Relaxed structures: P-3m1 HfS2(0001) on P-3m1 CaCd2Sb2(0001)

7 cells of HfS2(0001) on 4 of CaCd2Sb2(0001), with [41-50] along [11-20]; the film is strained by −2.8% and −2.8% in the plane and +2.9% along its normal. The learned potential PET-MAD placed the film on the substrate, for up to three pairs of terminations. DFT then relaxed up to 6 Å on each side of the interface, with the rest of the substrate held and the rest of the film rigid, and the same atoms of each slab alone.

The interface (12 Ca, 24 Cd, 28 Hf, 56 S and 24 Sb atoms), relaxed in r2SCAN+rVV10:
144
Lattice="9.3315 0 0 -4.6658 8.0813 0 0 0 57.6" pbc="T T F"
Cd 2.331 1.348 6.843
Cd 6.997 1.348 6.843
Cd -0.002 5.389 6.843
Cd 4.664 5.389 6.843
Sb -0.002 2.697 7.386
Sb 4.663 2.697 7.386
Sb -2.335 6.738 7.386
Sb 2.33 6.738 7.386
Ca 0.001 0 9.35
Ca 4.666 0 9.35
Ca -2.332 4.041 9.35
Ca 2.333 4.041 9.35
Sb 2.333 1.347 11.121
Sb 6.999 1.347 11.121
Sb 0 5.388 11.121
Sb 4.666 5.388 11.121
Cd 0 2.694 12.135
Cd 4.666 2.694 12.135
Cd -2.333 6.734 12.135
Cd 2.333 6.734 12.135
Cd 2.333 1.347 14.099
Cd 6.999 1.347 14.099
Cd 0 5.388 14.099
Cd 4.666 5.388 14.099
Sb 0 2.694 15.113
Sb 4.666 2.694 15.113
Sb -2.333 6.734 15.113
Sb 2.333 6.734 15.113
Ca 0 0 16.907
Ca 4.666 0 16.907
Ca -2.333 4.041 16.907
Ca 2.333 4.041 16.907
Sb 2.333 1.347 18.7
Sb 6.999 1.347 18.7
Sb 0 5.388 18.7
Sb 4.666 5.388 18.7
Cd 0 2.694 19.714
Cd 4.666 2.694 19.714
Cd -2.333 6.734 19.714
Cd 2.333 6.734 19.714
Cd 2.333 1.347 21.678
Cd 6.999 1.347 21.678
Cd 0 5.388 21.678
Cd 4.666 5.388 21.678
Sb 0.008 2.69 22.652
Sb 4.672 2.686 22.653
Sb -2.33 6.732 22.652
Sb 2.339 6.729 22.66
Ca 9.327 -0.001 24.498
Ca -2.329 4.041 24.477
Ca 2.352 4.032 24.498
Ca 0.002 8.064 24.499
Sb 2.331 1.338 26.216
Sb 6.966 1.383 26.308
Sb -0.009 5.333 26.309
Sb 4.703 5.391 26.33
Cd 2.329 6.736 26.968
Cd -2.277 6.757 27.141
Cd 0.017 2.621 27.157
Cd 4.619 2.698 27.158
S 6.391 0.365 29.838
S 0.373 1.543 29.809
S 3.731 2.697 29.813
S 7.052 3.848 29.826
S 1.064 5 29.845
S -1.619 7.293 29.813
S 4.385 6.153 29.858
Hf 2.378 1.151 31.315
Hf 5.734 2.295 31.335
Hf -0.285 3.474 31.34
Hf 3.051 4.626 31.346
Hf -2.964 5.756 31.349
Hf 0.396 6.912 31.34
Hf 3.709 8.067 31.341
S 4.359 0.766 32.79
S 7.712 1.921 32.813
S 1.713 3.059 32.799
S 5.043 4.214 32.818
S -0.96 5.387 32.816
S 2.372 6.539 32.831
S -3.614 7.707 32.803
S 6.365 0.38 35.797
S 0.367 1.534 35.797
S 3.699 2.689 35.797
S 7.032 3.843 35.797
S 1.033 4.998 35.797
S 4.366 6.152 35.797
S -1.633 7.307 35.797
Hf 2.367 1.151 37.283
Hf 5.7 2.306 37.283
Hf -0.299 3.46 37.283
Hf 3.034 4.615 37.283
Hf -2.965 5.769 37.283
Hf 0.368 6.924 37.283
Hf 3.7 8.078 37.283
S 4.365 0.766 38.769
S 7.698 1.92 38.769
S 1.699 3.075 38.769
S 5.032 4.229 38.769
S -0.967 5.384 38.769
S 2.366 6.538 38.769
S -3.633 7.693 38.769
S 6.365 0.38 41.854
S 0.367 1.534 41.854
S 3.699 2.689 41.854
S 7.032 3.843 41.854
S 1.033 4.998 41.854
S 4.366 6.152 41.854
S -1.633 7.307 41.854
Hf 2.367 1.151 43.34
Hf 5.7 2.306 43.34
Hf -0.299 3.46 43.34
Hf 3.034 4.615 43.34
Hf -2.965 5.769 43.34
Hf 0.368 6.924 43.34
Hf 3.7 8.078 43.34
S 4.365 0.766 44.826
S 7.698 1.92 44.826
S 1.699 3.075 44.826
S 5.032 4.229 44.826
S -0.967 5.384 44.826
S 2.366 6.538 44.826
S -3.633 7.693 44.826
S 6.372 0.378 47.84
S 0.373 1.532 47.84
S 3.705 2.687 47.84
S 7.038 3.841 47.84
S 1.039 4.996 47.84
S 4.372 6.15 47.84
S -1.627 7.305 47.84
Hf 2.379 1.145 49.322
Hf 5.712 2.299 49.322
Hf -0.287 3.454 49.322
Hf 3.045 4.608 49.322
Hf -2.954 5.763 49.322
Hf 0.379 6.917 49.322
Hf 3.712 8.071 49.322
S 4.373 0.765 50.807
S 7.706 1.919 50.807
S 1.707 3.074 50.807
S 5.04 4.228 50.807
S -0.959 5.383 50.807
S 2.373 6.537 50.807
S -3.625 7.692 50.807

The strained slab of P-3m1 HfS2(0001) alone (28 Hf and 56 S atoms), relaxed in r2SCAN+rVV10:
84
Lattice="9.3315 0 0 -4.6658 8.0813 0 0 0 34.56" pbc="T T F"
S 6.378 0.363 6.784
S 0.379 1.518 6.784
S 3.712 2.671 6.784
S 7.044 3.826 6.783
S 1.046 4.98 6.785
S 4.377 6.135 6.783
S -1.62 7.291 6.782
Hf 2.381 1.129 8.27
Hf 5.714 2.284 8.27
Hf -0.285 3.439 8.269
Hf 3.048 4.593 8.271
Hf -2.951 5.748 8.265
Hf 0.382 6.902 8.268
Hf 3.715 8.056 8.27
S 5.045 4.214 9.75
S -0.956 5.369 9.749
S -3.62 7.676 9.75
S 4.378 0.749 9.751
S 7.711 1.904 9.751
S 1.711 3.059 9.751
S 2.378 6.522 9.75
S 6.378 0.372 12.768
S 0.379 1.526 12.768
S 3.712 2.68 12.768
S 7.044 3.835 12.768
S 1.045 4.989 12.768
S 4.378 6.144 12.768
S -1.621 7.298 12.768
Hf 2.38 1.143 14.253
Hf 5.712 2.297 14.253
Hf -0.286 3.452 14.253
Hf 3.046 4.607 14.253
Hf -2.953 5.761 14.253
Hf 0.38 6.915 14.253
Hf 3.713 8.07 14.253
S 4.378 0.757 15.739
S 7.71 1.912 15.739
S 1.712 3.066 15.739
S 5.044 4.221 15.739
S -0.955 5.375 15.739
S 2.378 6.53 15.739
S -3.621 7.684 15.739
S 6.378 0.372 18.825
S 0.379 1.526 18.825
S 3.712 2.68 18.825
S 7.044 3.835 18.825
S 1.045 4.989 18.825
S 4.378 6.144 18.825
S -1.621 7.298 18.825
Hf 2.38 1.143 20.31
Hf 5.712 2.297 20.31
Hf -0.286 3.452 20.31
Hf 3.046 4.607 20.31
Hf -2.953 5.761 20.31
Hf 0.38 6.915 20.31
Hf 3.713 8.07 20.31
S 4.378 0.757 21.797
S 7.71 1.912 21.797
S 1.712 3.066 21.797
S 5.044 4.221 21.797
S -0.955 5.375 21.797
S 2.378 6.53 21.797
S -3.621 7.684 21.797
S 6.384 0.369 24.811
S 0.385 1.524 24.811
S 3.718 2.679 24.811
S 7.05 3.833 24.811
S 1.052 4.987 24.811
S 4.384 6.142 24.811
S -1.615 7.296 24.811
Hf 2.391 1.136 26.293
Hf 5.724 2.291 26.293
Hf -0.275 3.445 26.293
Hf 3.058 4.6 26.293
Hf -2.941 5.754 26.293
Hf 0.392 6.909 26.293
Hf 3.724 8.063 26.293
S 4.386 0.756 27.778
S 7.718 1.911 27.778
S 1.719 3.065 27.778
S 5.052 4.22 27.778
S -0.947 5.374 27.778
S 2.386 6.529 27.778
S -3.613 7.683 27.778
